Relaxed surfaces of Zn2CdMgSe4 (I-4)

Miller indices refer to the conventional cell with roughly a = 5.8 Å, c = 11.6 Å. A slab's termination, or an adsorbate's site, needn't be the most stable one. Unless it was free, the lattice is the bulk crystal's, which may come from another functional.

A (110) slab (6 Cd, 6 Mg, 24 Se and 12 Zn atoms), relaxed in r2SCAN+rVV10:
48
Lattice="8.2746 0 0 0 11.5421 0 0 0 26.792" pbc="T T F"
Se 4.192 4.728 6.859
Se 0.163 10.439 6.907
Zn 1.108 8.752 7.988
Mg 4.073 2.706 8.114
Zn 4.377 5.758 8.91
Zn 8.177 11.449 9.008
Se 6.076 7.487 9.089
Se 6.141 1.418 9.155
Se 2.033 1.469 9.199
Se 2.101 7.145 9.298
Cd 8.039 5.989 9.638
Cd 4.075 0.042 9.916
Se 4.109 4.361 11.095
Zn 2.19 2.826 11.215
Zn 6.287 8.539 11.233
Se 8.171 10.149 11.163
Mg 6.138 2.79 11.328
Se 0.071 4.116 11.377
Mg 1.914 8.59 11.413
Se 4.172 9.769 11.654
Se 2.229 1.396 13.256
Zn 0.012 5.626 13.31
Se 6.388 7.168 13.292
Cd 4.152 5.753 13.359
Cd 8.26 11.524 13.433
Se 6.024 1.397 13.5
Se 1.909 7.167 13.536
Zn 4.125 11.397 13.482
Se 8.24 3.998 15.138
Mg 2.223 2.819 15.379
Se 4.067 9.887 15.415
Mg 6.274 8.561 15.464
Zn 6.125 2.768 15.559
Se 4.241 4.378 15.629
Zn 1.947 8.597 15.577
Se 0.028 10.132 15.697
Cd 0.063 5.813 16.876
Cd 4.373 0.218 17.154
Se 2.036 1.374 17.494
Se 2.104 7.24 17.593
Se 6.271 7.189 17.637
Se 6.336 1.716 17.703
Zn 4.235 5.678 17.784
Zn 8.035 11.529 17.882
Mg 0.064 8.477 18.678
Zn 3.03 2.981 18.804
Se 3.974 4.668 19.885
Se 8.22 10.499 19.933

A (103) slab (8 Cd, 8 Mg, 32 Se and 16 Zn atoms), relaxed in r2SCAN+rVV10 with the first 22 atoms held:
64
Lattice="10.9038 0 0 3.1397 11.2731 0 0 0 27.2386" pbc="T T F"
Se 4.537 0.121 11.564
Se 6.107 5.757 11.564
Zn 7.679 3.935 12.012
Zn 9.249 9.572 12.012
Se 9.916 4.794 12.511
Se 11.485 10.431 12.511
Mg 11.561 2.854 12.816
Mg 13.131 8.49 12.816
Se 2.98 3.859 13.21
Se 4.55 9.496 13.21
Cd 4.539 1.773 13.619
Cd 6.109 7.409 13.619
Se 7.003 2.642 13.977
Se 8.572 8.278 13.977
Zn 8.421 0.691 14.423
Zn 9.991 6.328 14.423
Se 10.731 1.432 14.779
Se 12.301 7.069 14.779
Zn 2.969 5.247 15.227
Zn 4.539 10.883 15.227
Se 3.636 0.469 15.726
Se 5.206 6.106 15.726
Se 7.066 5.711 7.321
Se 5.67 0.196 7.42
Cd 6.836 10.189 8.095
Se 12.445 10.226 8.133
Se 10.879 4.504 8.168
Zn 8.503 4.258 8.358
Zn 10.153 9.786 8.501
Se 3.762 3.636 9.083
Zn 2.74 8.589 9.249
Zn 1.484 3.07 9.269
Mg 6.868 6.912 9.42
Se 5.171 8.954 9.44
Mg 5.317 1.7 9.568
Se 7.704 2.566 9.987
Se 9.171 8.185 9.984
Cd 9.228 0.466 10.346
Cd 10.745 6.03 10.28
Se 0.803 1.299 10.763
Se 2.316 6.896 10.819
Zn 3.863 4.888 11.122
Zn 5.387 10.663 11.272
Mg 8.412 9.827 16.019
Mg 6.724 4.065 16.136
Se 9.128 5.119 16.371
Se 10.761 10.787 16.41
Cd 10.808 3.145 16.887
Cd 12.311 8.698 16.904
Se 3.916 9.532 17.153
Se 2.403 3.965 17.304
Zn 5.545 7.424 17.653
Zn 3.822 1.822 17.792
Zn 7.752 1.341 17.972
Zn 9.563 6.8 17.993
Se 7.77 8.416 18.031
Se 5.966 2.844 18.235
Mg 0.615 0.34 18.63
Mg 2.646 6.041 18.847
Se 9.752 2.003 19.029
Se 11.503 7.493 19.106
Cd 5.823 9.421 19.686
Se 2.802 0.707 19.795
Se 4.797 6.965 19.888

A (001) slab (3 Cd, 3 Mg, 12 Se and 6 Zn atoms), relaxed in r2SCAN+rVV10 with the first 14 atoms held:
24
Lattice="5.8511 0 0 0 5.8511 0 0 0 31.6931" pbc="T T F"
Cd 0 0 11.487
Zn 2.926 2.926 11.487
Se 1.592 1.498 12.961
Se 4.259 4.353 12.961
Zn 2.926 0 14.372
Mg 0 2.926 14.372
Se 4.424 1.334 15.783
Se 1.428 4.517 15.783
Zn 0 0 17.258
Cd 2.926 2.926 17.258
Se 1.334 1.428 18.732
Se 4.517 4.424 18.732
Mg 2.926 0 20.143
Zn 0 2.926 20.143
Se 4.691 4.496 6.96
Mg 3.201 5.564 8.545
Zn 5.451 3.322 8.753
Se 4.315 1.564 9.991
Se 1.509 4.261 9.996
Se 4.422 1.534 21.586
Se 1.501 4.248 21.565
Zn 3.294 3.219 22.909
Cd 5.526 5.406 23.068
Se 4.009 4.368 24.756

A (102) slab (8 Cd, 8 Mg, 32 Se and 16 Zn atoms), relaxed in r2SCAN+rVV10 with the first 24 atoms held:
64
Lattice="5.8511 0 0 0 16.4365 0 0 0 28.9419" pbc="T T F"
Se 1.498 8.12 11.48
Se 4.259 1.951 13.423
Cd 0 4.053 13.421
Se 4.353 6.221 13.353
Zn 0 8.162 13.421
Se 4.517 10.219 13.374
Zn 0 12.271 13.421
Mg 0 16.38 13.421
Se 4.424 14.256 13.534
Se 1.428 12.357 15.407
Se 1.592 16.354 15.428
Zn 2.926 1.97 15.476
Mg 2.926 6.079 15.476
Se 1.334 8.086 15.478
Cd 2.926 10.188 15.476
Zn 2.926 14.297 15.476
Se 1.498 3.955 15.589
Se 4.353 2.056 17.462
Zn 0 3.996 17.53
Se 4.517 6.053 17.483
Zn 0 8.105 17.53
Mg 0 12.214 17.53
Se 4.259 14.221 17.532
Cd 0 16.323 17.53
Se 1.338 4.293 7.048
Se 1.502 8.249 7.031
Se 1.217 16.41 7.087
Se 1.305 12.223 7.178
Cd 2.514 2.105 7.719
Mg 2.517 14.356 7.693
Zn 2.509 6.228 7.764
Zn 2.512 10.266 7.764
Mg 0.005 4.13 9.217
Cd 0.049 8.246 9.222
Zn 5.849 12.327 9.214
Zn 0.036 16.426 9.198
Se 4.339 10.379 9.3
Se 4.499 14.386 9.26
Se 4.455 1.986 9.438
Se 4.286 6.149 9.362
Se 1.406 0.086 11.271
Se 1.57 4.079 11.291
Se 1.299 12.264 11.336
Zn 2.925 2.024 11.377
Zn 2.917 6.126 11.395
Mg 2.901 10.259 11.412
Cd 2.919 14.356 11.391
Se 4.413 10.09 17.671
Se 1.374 3.924 19.549
Se 1.469 8.175 19.508
Se 1.609 12.186 19.535
Mg 2.951 1.908 19.65
Cd 2.998 6.013 19.684
Zn 2.968 10.127 19.69
Zn 2.971 14.234 19.664
Se 1.515 16.223 19.677
Zn 5.453 16.316 21.11
Zn 5.452 3.919 21.151
Mg 5.481 8.041 21.23
Cd 5.453 12.181 21.185
Se 4.23 14.378 21.734
Se 4.382 1.896 21.761
Se 4.129 10.066 21.819
Se 4.387 5.893 21.91
